Ag3TaS3Te (R3m)

This crystal was built from Cu3TaS3Te (R3m; itself a constructed crystal) by replacing Cu by Ag.

How was it computed?
PBEsol: plane-wave DFT (VASP), gave the structure
HSE06: hybrid DFT (VASP), relaxed for itself
MACE-MPA-0: machine-learned potential, relaxed for itself

Computing times, on virtual CPUs of a shared Intel Xeon server
Method | k-points | One run
PBEsol (VASP) | 5×5×5 | 98 s on 1 CPU
r2SCAN (VASP) | 5×5×5 | 3.6 min on 2 CPUs
TASK (VASP) | 5×5×5 | 6.1 min on 1 CPU
M08-HX (VASP) | 3×3×3 | 2 min on 12 CPUs
HSE06 (VASP) | 3×3×3 | 2.4 min on 16 CPUs
MACE-MPA-0 | n/a | under 1 s on 1 CPU
One run is the wall time to compute the 8-atom cell from scratch, at fixed geometry with those k-points, plus any analysis of its bands, orbitals and charges, which differs between methods. Semilocal runs correct the energies, forces and stresses of HSE06 (VASP) for a coarse k-mesh, and a single run's time leaves them out.

Spin-orbit coupling is left out of the properties listed below, though the crystal holds Te. The formation energy's elemental references include the S8 molecule. The HSE06 k-mesh is coarse, which can put its gap about 0.05 eV off.

What does the calculation predict?
Property | Method and value
Band gap (eV) | PBEsol gives 1.68, HSE06 gives 2.60
Formation energy (eV/atom) | PBEsol gives −0.417, HSE06 gives −0.547, MACE-MPA-0 gives −0.449
Volume per atom (Å³) | PBEsol gives 27.25, HSE06 gives 29.96, MACE-MPA-0 gives 30.55
Mean static permittivity | PBEsol gives 6.0
Bulk modulus (GPa) | PBEsol gives 27, MACE-MPA-0 gives 19

In PBEsol the gap is indirect; the valence edge is mainly Ag d, S p and Te p; the conduction edge is mainly Ag s and S s. M08-HX typically makes a semiconductor's gap 2.1 eV too wide. The hybrid M08-HX in the program VASP disagrees on the band gap, giving 4.69 eV.

What is known of its stability?
At 0 K, PBEsol finds no imaginary vibration at the zone centre.

Where are the atoms?
The crystal is trigonal, R3m (No. 160, hexagonal axes), with a = 8.747 Å, c = 9.869 Å. Its sites are S 9b (0.2877, 0.1438, 0.087); Ag 9b (0.1675, 0.3349, 0.003); Te 3a (0, 0, 0.443); Ta 3a (0, 0, 0.167).